Relaxed structures from a DFT study of interstitial H near the interface of Si3N4 on the polar faces of GaN

They can include metastable forms and reference structures, such as a clean host or a free molecule. Learned potentials proposed many of the starting structures, and made any amorphous part.

A periodic cell (Ga75H22N146Si50, charge +1), relaxed in r2SCAN:
293
Lattice="11.4786 0 0 -0.4415 11.4701 0 -0.2932 -0.2245 23.9293" pbc="T T T"
H 7.238 10.308 0.016
N 10.144 1.223 0.414
N 0.029 6.664 0.519
N 9.154 4.41 0.656
N 1.715 0.403 0.797
N 6.994 1.969 0.793
N 3.851 2.71 0.819
N 6.123 4.987 0.752
N 3.074 5.822 0.816
N 2.174 8.86 0.823
N 10.539 9.65 0.776
N 4.305 11.096 0.777
N 0.755 3.58 0.869
N 8.302 7.364 0.919
N 5.27 8.094 0.886
N 7.413 10.41 1.005
Ga 0.392 1.599 1.248
Ga 8.736 2.502 1.235
Ga 10.887 4.958 1.316
Ga 1.783 7.043 1.349
Ga 10.123 7.865 1.341
Ga 9.221 10.971 1.311
Ga 6.526 0.277 1.441
Ga 3.382 0.9 1.444
Ga 5.702 3.178 1.399
Ga 2.663 4.124 1.368
Ga 7.83 5.572 1.446
Ga 4.766 6.284 1.403
Ga 0.847 10.17 1.381
Ga 3.921 9.346 1.488
Ga 6.999 8.624 1.554
N 0.342 1.704 3.267
N 8.799 2.509 3.259
Ga 0.765 3.527 3.308
N 10.922 4.877 3.253
N 1.692 7.09 3.337
N 10.105 7.854 3.304
N 9.218 10.943 3.293
N 6.53 0.201 3.396
N 3.467 0.954 3.397
N 5.644 3.264 3.362
N 2.576 4.015 3.353
N 7.868 5.554 3.369
N 4.805 6.318 3.376
N 3.908 9.369 3.407
N 0.814 10.129 3.355
N 7 8.616 3.458
Ga 1.688 0.448 3.99
Ga 10.081 1.239 3.991
Ga 7.008 1.998 3.955
Ga 3.896 2.732 4.026
Ga 9.193 4.269 3.972
Ga 6.096 5.034 4.017
Ga 3.019 5.817 3.987
Ga -0.05 6.618 4.006
Ga 8.349 7.339 4.013
Ga 2.124 8.866 4.019
Ga 10.529 9.653 3.976
Ga 7.451 10.43 4.005
Ga 5.228 8.087 4.055
Ga 4.344 11.16 4.055
H 0.995 3.362 5.213
N 7.018 1.987 5.925
N 9.229 4.273 5.92
N 3.028 5.797 5.947
N -0.059 6.574 5.949
N 10.533 9.646 5.933
N 1.688 0.456 5.96
N 10.107 1.223 5.954
N 3.905 2.746 5.975
N 6.12 5.032 5.956
N 8.348 7.343 5.952
N 5.23 8.098 5.986
N 2.134 8.869 5.965
N 7.456 10.415 5.954
N 4.342 11.163 5.996
N 0.845 3.487 6.204
Ga 6.562 0.208 6.603
Ga 3.45 0.965 6.634
Ga 8.771 2.49 6.591
Ga 5.688 3.241 6.595
Ga 10.957 4.815 6.621
Ga 7.887 5.553 6.564
Ga 4.796 6.306 6.604
Ga 1.718 7.082 6.601
Ga 10.105 7.878 6.603
Ga 7.008 8.625 6.578
Ga 3.898 9.372 6.615
Ga 0.815 10.139 6.627
Ga 9.214 10.904 6.614
Ga 0.37 1.656 6.711
Ga 2.66 4.043 6.692
N 8.768 2.493 8.539
N 5.673 3.233 8.543
N 7.887 5.56 8.497
N 4.795 6.287 8.546
N 1.723 7.082 8.537
N 10.117 7.9 8.547
N 7.003 8.624 8.517
N 3.896 9.354 8.55
N 6.552 0.192 8.56
N 3.448 0.967 8.584
N 0.391 1.709 8.648
N 2.601 4.02 8.615
N 10.997 4.788 8.556
N 0.823 10.145 8.594
N 9.219 10.906 8.57
Ga 9.207 4.296 9.143
Ga 8.34 7.351 9.124
Ga 5.241 8.082 9.146
Ga 10.079 1.217 9.226
Ga 6.999 1.976 9.196
Ga 6.134 5.014 9.164
Ga 3.026 5.811 9.229
Ga -0.048 6.601 9.154
Ga 2.14 8.855 9.231
Ga 7.447 10.393 9.194
Ga 4.324 11.137 9.184
Ga 1.72 0.428 9.318
Ga 3.916 2.739 9.251
Ga 0.841 3.51 9.27
Ga 10.55 9.677 9.293
N 8.349 7.373 11.036
N 9.202 4.336 11.059
N 6.146 4.981 11.11
N -0.054 6.631 11.066
N 5.25 8.043 11.078
N 4.28 11.09 11.116
N 10.063 1.237 11.155
N 6.997 1.957 11.159
N 3.905 2.749 11.194
N 3.011 5.803 11.162
N 2.15 8.829 11.183
N 7.434 10.39 11.158
N 1.725 0.422 11.288
N 0.831 3.523 11.255
N 10.558 9.74 11.32
Ga 6.481 0.151 11.72
Ga 8.775 2.561 11.712
Ga 10.963 4.865 11.667
Ga 7.875 5.621 11.723
Ga 4.806 6.249 11.716
Ga 10.095 7.895 11.738
Ga 7.002 8.583 11.707
Ga 5.678 3.215 11.793
Ga 1.679 7.049 11.829
Ga 3.937 9.278 11.759
Ga 3.499 0.956 11.886
Ga 0.353 1.706 11.87
Ga 2.609 4.049 11.938
Ga 9.127 10.993 11.887
Ga 0.933 10.095 12.024
H 0.206 1.514 13.405
N 6.104 -0.016 13.548
H 3.776 1.113 13.464
N 8.944 2.947 13.559
N 10.793 5.196 13.594
N 8.083 5.773 13.636
N 5.019 6.094 13.607
N 9.999 7.817 13.632
N 6.985 8.277 13.594
N 1.403 7.12 13.746
N 4.061 8.673 13.746
N 2.954 4.27 13.806
N 9.028 -0.018 13.936
N 5.584 3.128 13.872
H -0.015 4.531 14.014
N 1.57 9.807 13.96
H 6.555 3.376 14.102
Si 9.149 4.569 14.09
H 4.266 9.61 14.129
Si 8.403 7.416 14.152
Si 5.498 7.603 14.199
Si -0.217 6.832 14.27
Si 4.56 4.642 14.363
H 0.445 2.653 14.455
Si 2.386 8.328 14.486
H 9.325 10.957 14.49
Si 5.595 1.316 14.576
Si 6.96 11.161 14.62
Si 8.833 1.706 14.716
N 0.55 3.392 15.156
N 7.254 1.36 15.281
Si 2.174 3.895 15.271
Si 0.895 10.591 15.252
N 1.52 0.798 15.503
N 10.67 10.635 15.675
N 9.202 4.322 15.756
N 4.653 0.444 15.905
N 10.094 1.828 15.913
N 3.367 2.727 15.851
N 5.694 7.636 15.909
N 8.47 7.852 15.857
N 6.588 10.161 15.927
N -0.387 6.782 16.017
N 4.711 4.822 16.093
Si 10.612 3.451 16.177
N 2.804 8.033 16.173
Si -0.103 0.797 16.278
Si 3.019 1.165 16.281
H 9.044 5.111 16.368
N 1.953 5.246 16.399
Si 7.038 8.576 16.442
Si 9.806 7.578 16.898
Si 4.375 7.917 16.903
N 1.289 10.022 16.895
Si 5.27 10.851 16.917
Si 4.537 3.329 16.983
H 6.419 2.047 17.06
Si 3.447 5.382 17.204
Si 0.501 5.744 17.153
Si -0.363 10.188 17.296
N 4.249 9.565 17.535
N 11.075 4.201 17.618
Si 2.511 9.161 17.601
N 5.694 2.346 17.719
H 6.807 6.038 17.836
N 2.588 1.34 17.93
N 10.304 8.907 17.941
N -0.145 0.307 18.002
N 9.396 6.427 18.088
N 4.06 6.688 18.104
N 6.857 0.107 18.17
N 3.494 3.99 18.202
N 7.087 8.754 18.154
H 2.035 0.6 18.337
H 8.748 2.131 18.63
N 0.604 6.738 18.59
Si 7.924 5.984 18.791
Si 2.662 2.721 18.934
Si 7.372 10.347 18.878
Si 5.92 1.258 19.144
N 9.637 2.196 19.121
Si 10.06 3.878 19.051
N 8.351 4.417 19.331
N 2.105 8.844 19.337
Si 10.358 0.674 19.408
Si 10.564 6.505 19.371
N 8.977 10.661 19.503
Si 10.109 9.288 19.642
Si 6.497 8.114 19.716
Si 4.272 6.268 19.823
N 4.973 -0.075 19.947
Si 1.606 7.261 19.935
N 1.288 3.019 19.969
N 3.79 2.296 20.134
N 10.924 4.97 20.082
N 5.424 4.893 20.164
N 7.493 6.851 20.248
N 2.561 5.85 20.276
N 9.896 7.764 20.318
N 4.89 7.913 20.274
N 6.635 9.743 20.315
N 6.39 2.463 20.363
Si 7.104 4.029 20.419
N 2.135 0.311 20.515
Si 1.122 4.647 20.611
N -0.032 9.879 20.603
Si 1.713 10.055 20.584
Si 4.888 3.359 20.745
Si 3.771 0.731 20.788
Si 4.776 9.725 20.799
N 10.98 0.931 21.13
Si 1.122 1.592 21.053
H -0.393 10.69 21.119
Si 8.686 7.371 21.464
H 0.165 8.234 21.511
N 0.704 7.367 21.555
N 3.134 9.867 21.678
Si 7.254 10.087 21.91
N 8.348 0.286 22.126
N 7.351 4.295 22.158
N 0.768 4.829 22.33
N 8.202 8.743 22.325
N 4.511 3.635 22.406
N 9.539 6.023 22.356
N 5.527 10.137 22.405
H 7.542 0.831 22.453
N 4.077 0.929 22.466
Si 9.788 1.255 22.465
N 10.117 3.032 22.522
N 1.66 2.295 22.55
H 5.489 6.125 22.556
Si -0.17 6.245 22.622
Si 8.953 4.396 22.806
Si 5.779 4.725 22.925
Si 3.432 2.395 23.024
Si 0.37 3.352 23.044
Si 4.048 10.818 22.951
H 1.939 8.639 23.73
H 10.175 9.408 23.684
H 7.953 7.303 23.838
H 5.015 7.926 23.796

A periodic cell (Ga75H22N146Si50, charge -1), relaxed in r2SCAN:
293
Lattice="11.4786 0 0 -0.4415 11.4701 0 -0.2932 -0.2245 23.9293" pbc="T T T"
H 7.278 10.298 0.016
N 10.15 1.218 0.374
N 0.048 6.673 0.477
N 9.152 4.393 0.622
N 1.728 0.397 0.736
N 6.99 1.963 0.785
N 3.845 2.705 0.807
N 0.751 3.574 0.795
N 6.131 4.979 0.752
N 3.071 5.806 0.791
N 2.18 8.86 0.83
N 10.545 9.639 0.789
N 4.312 11.089 0.772
N 8.311 7.354 0.922
N 5.276 8.082 0.894
N 7.429 10.405 1.008
Ga 0.412 1.624 1.235
Ga 8.74 2.497 1.228
Ga 10.912 4.929 1.304
Ga 1.79 7.032 1.342
Ga 9.243 10.979 1.325
Ga 6.535 0.272 1.443
Ga 3.373 0.899 1.439
Ga 5.691 3.169 1.406
Ga 2.607 4.11 1.383
Ga 4.753 6.265 1.41
Ga 10.143 7.84 1.355
Ga 0.854 10.185 1.382
Ga 7.853 5.555 1.455
Ga 3.926 9.34 1.493
Ga 7.009 8.615 1.56
N 0.345 1.655 3.177
N 10.907 4.914 3.187
N 8.803 2.51 3.254
N 2.597 4.01 3.31
N 1.698 7.086 3.337
N 10.11 7.866 3.318
N 9.216 10.947 3.306
N 6.534 0.198 3.398
N 3.469 0.95 3.393
N 5.652 3.255 3.367
N 7.873 5.546 3.378
N 4.806 6.314 3.382
N 3.914 9.368 3.412
N 0.826 10.127 3.358
N 7.004 8.612 3.463
Ga 0.737 3.507 3.681
Ga 1.672 0.465 3.978
Ga 10.119 1.258 3.976
Ga 7.023 2 3.953
Ga 3.88 2.746 4.013
Ga 9.244 4.272 3.969
Ga 6.102 5.028 4.014
Ga 3.01 5.784 3.978
Ga -0.051 6.59 3.996
Ga 8.358 7.333 4.012
Ga 2.124 8.857 4.014
Ga 10.535 9.659 3.975
Ga 7.459 10.43 4.007
Ga 5.23 8.08 4.053
Ga 4.343 11.165 4.052
H 0.772 3.466 5.443
N 7.028 1.988 5.932
N 9.236 4.283 5.939
N 10.538 9.65 5.942
N 1.688 0.459 5.967
N 10.121 1.225 5.962
N 3.909 2.749 5.98
N 6.119 5.033 5.963
N 3.029 5.789 5.956
N -0.062 6.569 5.961
N 8.349 7.344 5.959
N 5.231 8.098 5.991
N 2.137 8.864 5.97
N 7.457 10.415 5.962
N 4.343 11.167 6.002
N 0.844 3.493 6.505
Ga 6.566 0.212 6.598
Ga 3.446 0.973 6.63
Ga 8.788 2.496 6.588
Ga 5.69 3.24 6.589
Ga 7.889 5.552 6.564
Ga 4.792 6.305 6.599
Ga 1.716 7.072 6.598
Ga 10.111 7.879 6.598
Ga 7.01 8.624 6.575
Ga 3.898 9.373 6.61
Ga 0.821 10.143 6.624
Ga 9.219 10.912 6.608
Ga 2.664 4.039 6.723
Ga 10.949 4.826 6.692
Ga 0.375 1.65 6.755
N 7.879 5.568 8.508
N 1.723 7.085 8.548
N 7.003 8.628 8.522
N 6.553 0.195 8.566
N 3.449 0.971 8.596
N 8.773 2.498 8.552
N 5.679 3.235 8.55
N 10.97 4.823 8.638
N 4.795 6.298 8.552
N 10.114 7.914 8.556
N 3.899 9.359 8.555
N 0.83 10.148 8.607
N 9.216 10.911 8.578
N 0.391 1.682 8.713
N 2.632 4.031 8.667
Ga 8.341 7.356 9.123
Ga 5.244 8.087 9.141
Ga 10.076 1.217 9.242
Ga 7.006 1.979 9.191
Ga 0.842 3.515 9.249
Ga 9.191 4.304 9.163
Ga 6.129 5.02 9.159
Ga 3.03 5.821 9.239
Ga -0.051 6.624 9.173
Ga 2.142 8.856 9.228
Ga 7.45 10.395 9.187
Ga 4.325 11.143 9.177
Ga 1.728 0.425 9.34
Ga 3.927 2.741 9.263
Ga 10.551 9.687 9.288
N 8.351 7.379 11.042
N 9.189 4.339 11.085
N 6.144 4.988 11.114
N -0.053 6.648 11.089
N 5.252 8.049 11.081
N 4.283 11.093 11.121
N 10.058 1.24 11.176
N 6.997 1.958 11.165
N 3.913 2.75 11.216
N 3.012 5.816 11.178
N 2.153 8.835 11.19
N 7.44 10.391 11.159
N 1.742 0.429 11.33
N 0.831 3.53 11.263
N 10.563 9.75 11.331
Ga 6.489 0.149 11.713
Ga 8.77 2.563 11.72
Ga 10.961 4.871 11.656
Ga 7.87 5.629 11.726
Ga 4.806 6.256 11.714
Ga 10.094 7.907 11.741
Ga 7.004 8.589 11.705
Ga 5.686 3.225 11.796
Ga 1.681 7.058 11.836
Ga 3.939 9.281 11.756
Ga 3.519 0.963 11.886
Ga 0.352 1.717 11.873
Ga 2.605 4.056 11.931
Ga 9.13 10.995 11.89
Ga 0.935 10.099 12.03
H 0.191 1.529 13.411
N 6.101 -0.046 13.539
H 3.906 1.154 13.495
N 8.932 2.951 13.569
N 10.787 5.201 13.593
N 8.078 5.779 13.644
N 5.018 6.098 13.608
N 9.996 7.824 13.638
N 6.983 8.281 13.596
N 2.953 4.271 13.804
N 1.401 7.123 13.755
N 4.061 8.671 13.751
N 9.017 -0.013 13.948
N 5.585 3.14 13.868
H -0.019 4.536 14.007
N 1.579 9.808 13.968
H 6.553 3.373 14.116
Si 9.144 4.573 14.089
H 4.267 9.61 14.128
Si 8.4 7.421 14.152
Si 5.498 7.605 14.197
Si -0.221 6.835 14.267
H 0.438 2.655 14.44
Si 4.561 4.642 14.354
Si 5.538 1.296 14.531
Si 2.387 8.328 14.489
H 9.315 10.961 14.496
Si 6.948 11.166 14.62
Si 8.81 1.707 14.719
N 0.547 3.388 15.149
N 7.222 1.361 15.262
Si 2.172 3.893 15.264
Si 0.894 10.59 15.251
N 1.514 0.798 15.494
N 10.669 10.632 15.672
N 3.363 2.72 15.841
N 9.197 4.325 15.756
N 4.637 0.425 15.897
N 10.083 1.826 15.91
N 5.693 7.635 15.908
N 8.468 7.858 15.856
N 6.581 10.16 15.926
N -0.39 6.783 16.013
N 4.71 4.818 16.085
Si 10.607 3.449 16.168
N 2.802 8.031 16.175
Si -0.111 0.796 16.27
Si 3.013 1.158 16.274
H 9.056 5.118 16.369
N 1.951 5.243 16.393
Si 7.035 8.578 16.44
Si 9.805 7.581 16.894
Si 4.375 7.914 16.902
N 1.291 10.025 16.894
Si 5.264 10.85 16.912
H 6.404 2.028 17.033
Si 4.535 3.323 16.969
Si 0.497 5.741 17.145
Si 3.447 5.378 17.196
Si -0.363 10.192 17.294
N 4.249 9.562 17.532
N 11.072 4.2 17.604
Si 2.511 9.16 17.599
N 5.689 2.336 17.7
H 6.809 6.041 17.821
N 2.586 1.335 17.919
N 10.305 8.909 17.934
N -0.147 0.31 17.992
N 9.394 6.429 18.08
N 4.064 6.682 18.094
N 7.085 8.753 18.149
N 6.854 0.107 18.162
N 3.493 3.983 18.186
H 2.044 0.595 18.337
H 8.733 2.131 18.629
N 0.601 6.739 18.574
Si 7.922 5.985 18.782
Si 2.664 2.717 18.923
Si 7.367 10.347 18.873
Si 10.053 3.878 19.037
Si 5.912 1.259 19.135
N 9.633 2.196 19.099
N 8.345 4.415 19.313
N 2.106 8.841 19.325
Si 10.355 0.678 19.402
Si 10.564 6.506 19.364
N 8.974 10.663 19.487
Si 10.104 9.29 19.636
Si 6.495 8.113 19.712
Si 4.273 6.262 19.815
N 4.971 -0.077 19.932
N 1.284 3.016 19.938
Si 1.605 7.257 19.921
N 3.798 2.29 20.114
N 5.419 4.888 20.141
N 10.921 4.969 20.056
N 2.562 5.845 20.249
N 7.491 6.848 20.236
N 6.39 2.463 20.345
N 9.888 7.766 20.305
N 4.888 7.909 20.264
N 6.63 9.742 20.305
Si 7.1 4.03 20.409
N 2.137 0.306 20.492
Si 1.118 4.642 20.588
N -0.033 9.88 20.588
Si 1.713 10.052 20.575
Si 4.887 3.357 20.739
Si 3.771 0.726 20.78
Si 4.772 9.725 20.794
Si 1.123 1.587 21.033
N 10.982 0.924 21.106
H -0.391 10.698 21.099
N 0.705 7.363 21.517
Si 8.687 7.364 21.461
H 0.171 8.232 21.485
N 3.131 9.866 21.664
Si 7.248 10.089 21.904
N 8.34 0.285 22.095
N 7.347 4.298 22.138
N 0.769 4.829 22.291
N 9.541 6.017 22.331
N 8.196 8.742 22.304
H 7.54 0.826 22.445
N 4.513 3.629 22.394
N 5.52 10.135 22.391
N 4.081 0.926 22.451
Si 9.784 1.252 22.463
N 1.672 2.298 22.507
N 10.113 3.03 22.469
H 5.485 6.11 22.546
Si -0.161 6.247 22.613
Si 8.953 4.386 22.792
Si 5.781 4.715 22.934
Si 3.43 2.391 23.022
Si 0.372 3.351 23.007
Si 4.046 10.818 22.954
H 1.944 8.643 23.738
H 10.187 9.401 23.697
H 7.964 7.283 23.841
H 5.018 7.911 23.803

A periodic cell (Ga75H22N146Si50, net moment 1 μB), relaxed in r2SCAN:
293
Lattice="11.4786 0 0 -0.4415 11.4701 0 -0.2932 -0.2245 23.9293" pbc="T T T"
H 7.256 10.297 0.019
N 10.161 1.23 0.429
N 0.036 6.637 0.533
N 9.183 4.405 0.675
N 1.695 0.425 0.822
N 6.985 1.964 0.78
N 3.836 2.714 0.836
N 0.762 3.567 0.826
N 6.134 4.98 0.762
N 2.172 8.855 0.826
N 10.541 9.638 0.78
N 4.305 11.09 0.778
N 3.059 5.774 0.863
N 8.307 7.354 0.925
N 5.268 8.078 0.891
N 7.422 10.404 1.009
Ga 8.732 2.498 1.227
Ga 0.41 1.674 1.332
Ga 10.137 7.843 1.345
Ga 9.236 10.975 1.315
Ga 6.531 0.272 1.44
Ga 5.689 3.172 1.404
Ga 10.952 4.883 1.4
Ga 4.754 6.26 1.412
Ga 1.787 7.029 1.361
Ga 0.846 10.18 1.381
Ga 3.376 0.9 1.451
Ga 2.58 4.085 1.464
Ga 7.849 5.558 1.46
Ga 3.92 9.337 1.489
Ga 7.002 8.614 1.557
N 8.771 2.498 3.233
N 0.379 1.719 3.301
N 10.974 4.863 3.31
N 1.699 7.093 3.347
N 10.106 7.855 3.307
N 9.224 10.944 3.295
N 6.534 0.194 3.395
N 3.48 0.946 3.4
N 5.649 3.261 3.365
N 2.563 4.001 3.407
N 7.88 5.546 3.38
N 4.817 6.315 3.382
N 3.913 9.364 3.408
N 0.819 10.12 3.355
N 7.006 8.613 3.46
Ga 1.691 0.443 3.982
Ga 10.097 1.25 3.981
Ga 7.005 1.994 3.952
Ga 3.897 2.735 4.025
Ga 0.788 3.506 3.991
Ga 9.224 4.259 3.976
Ga 6.105 5.029 4.018
Ga 3.024 5.805 3.98
Ga -0.048 6.613 4.008
Ga 8.355 7.334 4.014
Ga 2.127 8.862 4.018
Ga 10.533 9.653 3.973
Ga 7.46 10.429 4.003
Ga 5.232 8.082 4.054
Ga 4.348 11.156 4.052
H 10.528 2.998 4.773
N 7.011 1.988 5.926
N 3.025 5.809 5.946
N 10.532 9.644 5.934
N 1.69 0.458 5.957
N 10.091 1.205 5.973
N 3.908 2.743 5.976
N 0.831 3.516 5.973
N 9.201 4.291 5.953
N 6.112 5.035 5.96
N -0.064 6.583 5.958
N 8.343 7.349 5.956
N 5.228 8.097 5.989
N 2.132 8.877 5.967
N 7.454 10.414 5.955
N 4.345 11.161 5.996
Ga 6.562 0.21 6.597
Ga 3.449 0.967 6.62
Ga 0.385 1.729 6.631
Ga 8.762 2.492 6.592
Ga 5.678 3.244 6.59
Ga 2.594 4.029 6.607
Ga 10.983 4.793 6.597
Ga 7.873 5.566 6.571
Ga 4.784 6.303 6.598
Ga 1.714 7.087 6.591
Ga 10.105 7.876 6.599
Ga 7.003 8.627 6.575
Ga 3.896 9.373 6.61
Ga 0.811 10.151 6.619
Ga 9.215 10.897 6.616
N 8.76 2.498 8.543
N 5.67 3.238 8.542
N 10.995 4.792 8.547
N 7.878 5.57 8.506
N 4.79 6.291 8.546
N 1.719 7.09 8.534
N 10.111 7.905 8.549
N 6.998 8.629 8.519
N 3.894 9.358 8.549
N 6.55 0.196 8.559
N 3.447 0.968 8.575
N 0.392 1.728 8.602
N 2.583 4.021 8.564
N 0.819 10.15 8.591
N 9.216 10.906 8.575
Ga 9.205 4.304 9.128
Ga -0.051 6.603 9.14
Ga 8.336 7.358 9.123
Ga 5.236 8.084 9.14
Ga 10.088 1.227 9.196
Ga 6.994 1.98 9.19
Ga 3.902 2.751 9.218
Ga 0.837 3.516 9.243
Ga 6.128 5.019 9.159
Ga 3.016 5.804 9.201
Ga 2.136 8.861 9.221
Ga 7.443 10.398 9.189
Ga 4.32 11.143 9.175
Ga 1.71 0.443 9.286
Ga 10.549 9.679 9.286
N 8.347 7.379 11.037
N 10.066 1.243 11.136
N 9.2 4.342 11.052
N 6.143 4.986 11.109
N 3.007 5.804 11.145
N -0.057 6.637 11.059
N 5.248 8.048 11.076
N 4.279 11.095 11.111
N 6.995 1.961 11.157
N 3.899 2.758 11.173
N 0.83 3.528 11.24
N 2.148 8.834 11.178
N 7.431 10.395 11.157
N 1.721 0.429 11.268
N 10.557 9.744 11.318
Ga 6.478 0.156 11.715
Ga 8.776 2.566 11.697
Ga 10.962 4.869 11.653
Ga 7.873 5.625 11.715
Ga 4.799 6.253 11.705
Ga 10.094 7.899 11.733
Ga 7 8.588 11.703
Ga 3.934 9.283 11.749
Ga 5.67 3.219 11.777
Ga 1.678 7.052 11.817
Ga 3.493 0.965 11.865
Ga 0.353 1.713 11.854
Ga 2.606 4.053 11.924
Ga 9.129 11.001 11.868
Ga 0.932 10.104 12.011
H 3.773 1.121 13.446
H 0.207 1.519 13.391
N 6.104 -0.012 13.545
N 8.947 2.949 13.549
N 10.795 5.199 13.585
N 8.083 5.775 13.632
N 5.014 6.1 13.6
N 9.999 7.82 13.629
N 6.985 8.281 13.592
N 1.404 7.124 13.739
N 4.061 8.678 13.742
N 2.954 4.272 13.797
N 9.027 -0.011 13.931
N 5.581 3.131 13.864
H -0.013 4.535 14.003
N 1.57 9.812 13.957
H 6.553 3.379 14.087
Si 9.151 4.571 14.08
Si 8.403 7.418 14.148
H 4.266 9.616 14.123
Si 5.498 7.607 14.194
Si -0.216 6.835 14.264
H 0.448 2.656 14.448
Si 4.559 4.645 14.354
Si 2.386 8.333 14.48
H 9.326 10.962 14.48
Si 5.595 1.321 14.57
Si 6.961 11.167 14.616
Si 8.835 1.71 14.708
N 0.552 3.396 15.149
Si 0.896 10.594 15.25
N 7.255 1.367 15.274
Si 2.176 3.9 15.265
N 1.521 0.801 15.501
N 9.204 4.324 15.747
N 10.671 10.639 15.674
N 3.369 2.731 15.845
N 4.656 0.449 15.9
N 10.097 1.831 15.906
N 5.695 7.642 15.905
N 8.471 7.855 15.855
N 6.591 10.167 15.925
N -0.385 6.785 16.013
N 4.712 4.825 16.085
Si 10.614 3.455 16.171
N 2.806 8.037 16.168
Si -0.102 0.8 16.277
Si 3.021 1.169 16.276
H 9.046 5.114 16.359
N 1.955 5.249 16.395
Si 7.04 8.582 16.44
Si 9.807 7.58 16.896
Si 4.377 7.921 16.9
N 1.291 10.024 16.893
Si 5.273 10.857 16.916
Si 4.54 3.333 16.978
H 6.424 2.052 17.06
Si 3.45 5.386 17.2
Si 0.503 5.747 17.15
Si -0.362 10.192 17.296
N 4.25 9.57 17.529
N 11.075 4.203 17.611
Si 2.513 9.162 17.6
N 5.697 2.352 17.716
H 6.812 6.04 17.836
N 2.594 1.345 17.925
N 10.306 8.91 17.938
N -0.143 0.311 18
N 9.398 6.429 18.086
N 4.066 6.691 18.099
N 6.857 0.113 18.17
N 3.498 3.994 18.195
N 7.088 8.76 18.152
H 2.05 0.603 18.339
H 8.743 2.132 18.647
N 0.607 6.741 18.586
Si 7.928 5.985 18.793
Si 2.672 2.724 18.933
Si 7.374 10.353 18.878
Si 10.062 3.88 19.048
Si 5.917 1.267 19.148
N 9.643 2.199 19.116
N 8.355 4.419 19.332
N 2.11 8.844 19.334
Si 10.363 0.679 19.414
Si 10.568 6.506 19.37
N 8.981 10.665 19.5
Si 10.113 9.29 19.642
Si 6.503 8.118 19.718
Si 4.279 6.27 19.823
N 4.979 -0.07 19.949
Si 1.608 7.262 19.939
N 1.296 3.021 19.958
N 3.81 2.296 20.122
N 10.928 4.971 20.073
N 5.429 4.895 20.165
N 7.5 6.854 20.247
N 2.567 5.853 20.269
N 9.901 7.765 20.316
N 4.896 7.917 20.271
N 6.641 9.748 20.315
N 6.4 2.467 20.366
Si 7.115 4.031 20.433
N 2.144 0.313 20.505
Si 1.125 4.648 20.607
N -0.026 9.884 20.596
Si 1.719 10.058 20.581
Si 3.777 0.735 20.794
Si 4.896 3.362 20.754
Si 4.782 9.731 20.802
Si 1.131 1.593 21.049
N 10.99 0.931 21.129
H -0.386 10.698 21.11
Si 8.696 7.369 21.469
H 0.168 8.23 21.517
N 0.708 7.365 21.557
N 3.139 9.872 21.675
Si 7.261 10.091 21.914
N 8.362 0.284 22.136
N 7.364 4.298 22.17
N 0.776 4.828 22.316
N 8.208 8.744 22.319
N 4.518 3.633 22.413
N 9.549 6.024 22.358
N 5.531 10.142 22.403
H 7.559 0.826 22.479
N 4.078 0.935 22.471
Si 9.803 1.256 22.489
N 1.676 2.297 22.532
N 10.121 3.032 22.51
H 5.496 6.117 22.563
Si -0.16 6.238 22.643
Si 8.97 4.395 22.829
Si 5.788 4.72 22.942
Si 3.428 2.402 23.044
Si 0.381 3.351 23.034
Si 4.052 10.823 22.957
H 1.937 8.63 23.733
H 10.176 9.399 23.688
H 7.959 7.28 23.843
H 5.014 7.907 23.801
